Relaxed structures: P-3m1 CaCd2P2(10-11) on P-3m1 BaMg2Sb2(0001)

4 cells of CaCd2P2(10-11) on 7 of BaMg2Sb2(0001), with [11-2-3] along [1-100]; the film is strained by +2.1% and −0.1% in the plane and −0.5% along its normal. The learned potential PET-MAD placed the film on the substrate, for up to three pairs of terminations. DFT then relaxed up to 6 Å on each side of the interface, with the rest of the substrate held and the rest of the film rigid, and the same atoms of each slab alone.

The interface (21 Ba, 28 Ca, 56 Cd, 42 Mg, 56 P and 42 Sb atoms), relaxed in r2SCAN+rVV10:
245
Lattice="0 8.2721 0 -16.7156 -4.136 0 0 0 60.48" pbc="T T F"
Mg -14.332 -2.755 7.774
Mg -11.944 1.381 7.774
Mg -7.168 1.381 7.774
Mg -2.392 1.381 7.774
Mg -9.556 5.517 7.774
Mg -4.78 5.517 7.774
Mg -0.004 5.517 7.774
Sb -11.942 -1.378 8.307
Sb -7.166 -1.378 8.307
Sb -14.33 2.758 8.307
Sb -9.554 2.758 8.307
Sb -4.778 2.758 8.307
Sb -0.002 2.758 8.307
Sb -2.39 6.894 8.307
Ba -14.326 0.003 10.612
Ba -9.55 0.003 10.612
Ba -4.775 0.003 10.612
Ba 0.001 0.003 10.612
Ba -11.938 4.139 10.612
Ba -7.162 4.139 10.612
Ba -2.387 4.139 10.612
Sb -14.328 -2.757 12.794
Sb -11.94 1.379 12.794
Sb -7.164 1.379 12.794
Sb -2.388 1.379 12.794
Sb -9.552 5.515 12.794
Sb -4.776 5.515 12.794
Sb 0 5.515 12.794
Mg -11.94 -1.379 13.672
Mg -7.164 -1.379 13.672
Mg -14.328 2.757 13.672
Mg -9.552 2.757 13.672
Mg -4.776 2.757 13.672
Mg 0 2.757 13.672
Mg -2.388 6.893 13.672
Mg -14.328 -2.757 15.69
Mg -11.94 1.379 15.69
Mg -7.164 1.379 15.69
Mg -2.388 1.379 15.69
Mg -9.552 5.515 15.69
Mg -4.776 5.515 15.69
Mg 0 5.515 15.69
Sb -11.94 -1.379 16.568
Sb -7.164 -1.379 16.568
Sb -14.328 2.757 16.568
Sb -9.552 2.757 16.568
Sb -4.776 2.757 16.568
Sb 0 2.757 16.568
Sb -2.388 6.893 16.568
Ba -14.328 0 18.756
Ba -9.552 0 18.756
Ba -4.776 0 18.756
Ba 0 0 18.756
Ba -11.94 4.136 18.756
Ba -7.164 4.136 18.756
Ba -2.388 4.136 18.756
Sb -14.328 -2.757 20.943
Sb -11.94 1.379 20.943
Sb -7.164 1.379 20.943
Sb -2.388 1.379 20.943
Sb -9.552 5.515 20.943
Sb -4.776 5.515 20.943
Sb 0 5.515 20.943
Mg -11.94 -1.379 21.821
Mg -7.164 -1.379 21.821
Mg -14.328 2.757 21.821
Mg -9.552 2.757 21.821
Mg -4.776 2.757 21.821
Mg 0 2.757 21.821
Mg -2.388 6.893 21.821
Mg -14.328 -2.757 23.839
Mg -11.94 1.379 23.839
Mg -7.164 1.379 23.839
Mg -2.388 1.379 23.839
Mg -9.552 5.515 23.839
Mg -4.776 5.515 23.839
Mg 0 5.515 23.839
Sb -11.94 -1.379 24.717
Sb -7.164 -1.379 24.717
Sb -14.328 2.757 24.717
Sb -9.552 2.757 24.717
Sb -4.776 2.757 24.717
Sb 0 2.757 24.717
Sb -2.388 6.893 24.717
Ba -0.004 0.095 26.74
Ba -9.528 -0.169 26.891
Ba -14.332 -0.034 26.895
Ba -11.979 4.108 26.854
Ba -4.681 -0.085 27.023
Ba -7.197 4.075 26.962
Ba -2.415 4.287 26.985
Sb -11.857 1.23 28.934
Sb -7.163 1.13 28.999
Sb -16.476 1.649 29.002
Sb -2.263 1.73 29.144
Sb -9.861 5.312 29.237
Sb -14.605 -2.676 29.305
Sb -4.935 5.395 29.287
Mg -9.452 2.56 29.861
Mg -13.954 2.873 29.88
Mg -4.802 2.5 30.029
Mg -7.447 6.372 30.131
Mg -12.154 -1.445 30.156
Mg -0.474 -0.025 30.169
Mg -0.012 3.274 30.223
Cd -3.631 7.006 31.343
Cd -7.382 0.473 31.809
Cd -11.639 1.224 31.787
Cd -15.992 1.94 31.892
P -4.935 0.997 32.354
P -9.24 2.12 32.466
P -13.505 2.882 32.45
P -1.025 7.936 32.542
Ca -10.565 4.659 32.601
Ca -14.861 -2.849 32.677
Ca -2.412 2.3 32.698
P -12.216 -1.244 32.799
Ca -6.51 3.617 32.802
P -7.952 6.21 32.764
P -16.511 -0.44 32.875
P -3.939 4.865 33.035
Cd -9.819 -0.428 33.613
Cd -14.069 0.432 33.632
Cd -1.608 5.579 33.717
Cd -5.576 6.765 33.706
Cd -4.864 1.359 34.921
Cd -0.689 0.273 35.016
Cd -9.074 2.426 35.036
Cd -13.225 3.386 34.985
P -14.973 -3.054 35.628
P -6.639 3.166 35.644
P -10.815 4.251 35.607
P -2.445 2.095 35.657
Ca -12.342 -1.541 35.901
Ca -16.549 -0.551 35.919
Ca -8.139 5.746 35.906
Ca -3.985 4.652 35.954
P -5.527 -1.038 36.244
P -9.711 -0.02 36.188
P -13.891 0.978 36.193
P -1.337 6.135 36.262
Cd -3.109 -0.294 36.905
Cd -7.288 0.74 36.905
Cd -11.467 1.774 36.905
Cd -15.645 2.808 36.905
Cd -14.864 -2.664 38.199
Cd -2.327 2.506 38.199
Cd -6.506 3.54 38.199
Cd -10.685 4.574 38.199
P -12.443 -1.88 38.877
P -16.622 -0.846 38.877
P -4.085 4.324 38.877
P -8.264 5.358 38.877
Ca -9.802 -0.374 39.182
Ca -13.981 0.66 39.182
Ca -1.444 5.831 39.182
Ca -5.623 6.865 39.182
P -2.983 0.096 39.486
P -7.162 1.13 39.486
P -11.341 2.164 39.486
P -15.52 3.198 39.486
Cd -0.563 0.881 40.165
Cd -4.742 1.915 40.165
Cd -8.921 2.949 40.165
Cd -13.1 3.983 40.165
Cd -12.318 -1.489 41.459
Cd -16.497 -0.455 41.459
Cd -3.96 4.715 41.459
Cd -8.139 5.75 41.459
P -9.898 -0.704 42.138
P -14.077 0.33 42.138
P -1.54 5.5 42.138
P -5.719 6.534 42.138
Ca -3.078 -0.232 42.442
Ca -7.257 0.802 42.442
Ca -11.436 1.836 42.442
Ca -15.614 2.87 42.442
P -0.438 1.272 42.746
P -4.617 2.306 42.746
P -8.796 3.34 42.746
P -12.975 4.374 42.746
Cd -14.733 -2.079 43.425
Cd -2.197 3.091 43.425
Cd -6.375 4.125 43.425
Cd -10.554 5.159 43.425
Cd -5.594 -1.347 44.719
Cd -9.773 -0.313 44.719
Cd -13.951 0.721 44.719
Cd -1.415 5.891 44.719
P -3.173 -0.563 45.398
P -7.352 0.471 45.398
P -11.531 1.505 45.398
P -15.71 2.54 45.398
Ca -0.532 0.944 45.702
Ca -4.711 1.977 45.702
Ca -8.89 3.011 45.702
Ca -13.069 4.046 45.702
P -14.608 -1.689 46.006
P -2.071 3.481 46.006
P -6.25 4.516 46.006
P -10.429 5.55 46.006
Cd -8.009 -1.938 46.685
Cd -12.188 -0.904 46.685
Cd -16.367 0.13 46.685
Cd -3.83 5.3 46.685
Cd -3.048 -0.172 47.98
Cd -7.227 0.862 47.98
Cd -11.406 1.896 47.98
Cd -15.585 2.93 47.98
P -0.633 0.597 48.621
P -4.812 1.631 48.621
P -8.991 2.665 48.621
P -13.17 3.699 48.621
Ca -14.704 -2.006 48.952
Ca -2.167 3.165 48.952
Ca -6.346 4.199 48.952
Ca -10.525 5.233 48.952
P -7.884 -1.52 49.249
P -12.063 -0.486 49.249
P -16.242 0.548 49.249
P -3.705 5.718 49.249
Cd -5.458 -0.732 49.987
Cd -9.637 0.302 49.987
Cd -13.816 1.336 49.987
Cd -1.279 6.506 49.987
Cd -0.463 1.183 51.123
Cd -4.642 2.217 51.123
Cd -8.821 3.251 51.123
Cd -13 4.285 51.123
P -14.799 -2.336 52.005
P -2.262 2.834 52.005
P -6.441 3.868 52.005
P -10.62 4.902 52.005
Ca -7.987 -1.891 52.144
Ca -12.166 -0.857 52.144
Ca -16.345 0.177 52.144
Ca -3.808 5.348 52.144
P -5.351 -0.428 52.571
P -9.53 0.606 52.571
P -13.709 1.641 52.571
P -1.172 6.811 52.571
Cd -2.919 0.395 52.73
Cd -7.098 1.429 52.73
Cd -11.277 2.463 52.73
Cd -15.456 3.497 52.73

The strained slab of P-3m1 CaCd2P2(10-11) alone (28 Ca, 56 Cd and 56 P atoms), relaxed in r2SCAN+rVV10:
140
Lattice="0 8.2721 0 -16.7156 -4.136 0 0 0 33.6" pbc="T T F"
Cd -7.414 0.174 6.498
Cd -11.595 1.208 6.498
Cd -15.771 2.241 6.497
Cd -3.239 7.413 6.497
P -0.8 -0.027 6.663
P -4.979 1.011 6.66
P -9.158 2.043 6.662
P -13.336 3.078 6.66
Ca -14.889 -2.703 7.091
Ca -2.351 2.469 7.092
Ca -6.53 3.502 7.09
Ca -10.709 4.536 7.091
P -12.248 -1.215 7.207
P -16.428 -0.18 7.207
P -3.89 4.99 7.207
P -8.07 6.024 7.207
Cd -9.872 -0.617 8.117
Cd -14.051 0.414 8.118
Cd -1.513 5.592 8.115
Cd -5.694 6.618 8.118
Cd -0.697 0.266 9.253
Cd -4.877 1.298 9.251
Cd -9.055 2.333 9.252
Cd -13.235 3.366 9.252
P -14.983 -3.071 9.982
P -2.447 2.099 9.982
P -6.625 3.133 9.982
P -10.805 4.167 9.982
Ca -12.346 -1.562 10.288
Ca -16.527 -0.528 10.287
Ca -3.988 4.642 10.287
Ca -8.168 5.676 10.288
P -5.527 -1.067 10.616
P -9.706 -0.034 10.616
P -13.884 1.001 10.616
P -1.348 6.17 10.617
Cd -3.107 -0.29 11.263
Cd -7.285 0.744 11.263
Cd -11.464 1.778 11.263
Cd -15.643 2.812 11.263
Cd -14.861 -2.66 12.557
Cd -2.325 2.51 12.557
Cd -6.503 3.544 12.557
Cd -10.682 4.578 12.557
P -12.441 -1.876 13.235
P -16.62 -0.842 13.235
P -4.083 4.329 13.235
P -8.262 5.362 13.235
Ca -9.8 -0.37 13.539
Ca -13.979 0.664 13.539
Ca -1.442 5.835 13.539
Ca -5.621 6.869 13.539
P -2.981 0.1 13.844
P -7.16 1.134 13.844
P -11.339 2.168 13.844
P -15.518 3.202 13.844
Cd -0.561 0.885 14.523
Cd -4.74 1.919 14.523
Cd -8.919 2.953 14.523
Cd -13.098 3.987 14.523
Cd -12.316 -1.485 15.817
Cd -16.495 -0.451 15.817
Cd -3.958 4.719 15.817
Cd -8.137 5.753 15.817
P -9.896 -0.7 16.495
P -14.074 0.334 16.495
P -1.538 5.504 16.495
P -5.717 6.538 16.495
Ca -3.075 -0.228 16.8
Ca -7.254 0.806 16.8
Ca -11.433 1.84 16.8
Ca -15.612 2.874 16.8
P -0.436 1.276 17.104
P -4.615 2.31 17.104
P -8.793 3.344 17.104
P -12.972 4.378 17.104
Cd -14.731 -2.075 17.783
Cd -2.194 3.095 17.783
Cd -6.373 4.129 17.783
Cd -10.552 5.163 17.783
Cd -5.591 -1.343 19.077
Cd -9.77 -0.309 19.077
Cd -13.949 0.725 19.077
Cd -1.413 5.895 19.077
P -3.171 -0.559 19.756
P -7.35 0.475 19.756
P -11.529 1.509 19.756
P -15.708 2.543 19.756
Ca -0.53 0.948 20.06
Ca -4.709 1.981 20.06
Ca -8.888 3.016 20.06
Ca -13.067 4.05 20.06
P -14.606 -1.685 20.364
P -2.069 3.486 20.364
P -6.248 4.519 20.364
P -10.427 5.553 20.364
Cd -8.007 -1.934 21.043
Cd -12.186 -0.9 21.043
Cd -16.365 0.134 21.043
Cd -3.828 5.304 21.043
Cd -3.046 -0.168 22.337
Cd -7.225 0.866 22.337
Cd -11.404 1.9 22.337
Cd -15.583 2.934 22.337
P -0.631 0.601 22.979
P -4.81 1.635 22.979
P -8.989 2.669 22.979
P -13.168 3.703 22.979
Ca -14.701 -2.002 23.309
Ca -2.165 3.169 23.309
Ca -6.344 4.203 23.309
Ca -10.523 5.237 23.309
P -7.882 -1.516 23.607
P -12.06 -0.482 23.607
P -16.239 0.552 23.607
P -3.703 5.722 23.607
Cd -5.455 -0.728 24.345
Cd -9.634 0.306 24.345
Cd -13.813 1.34 24.345
Cd -1.277 6.51 24.345
Cd -0.461 1.188 25.481
Cd -4.64 2.221 25.481
Cd -8.819 3.256 25.481
Cd -12.998 4.289 25.481
P -14.797 -2.332 26.363
P -2.26 2.838 26.363
P -6.439 3.872 26.363
P -10.618 4.906 26.363
Ca -7.985 -1.887 26.501
Ca -12.164 -0.853 26.501
Ca -16.342 0.181 26.501
Ca -3.806 5.351 26.501
P -5.349 -0.424 26.928
P -9.528 0.61 26.928
P -13.707 1.645 26.928
P -1.17 6.815 26.928
Cd -2.917 0.399 27.088
Cd -7.096 1.433 27.088
Cd -11.275 2.467 27.088
Cd -15.454 3.501 27.088
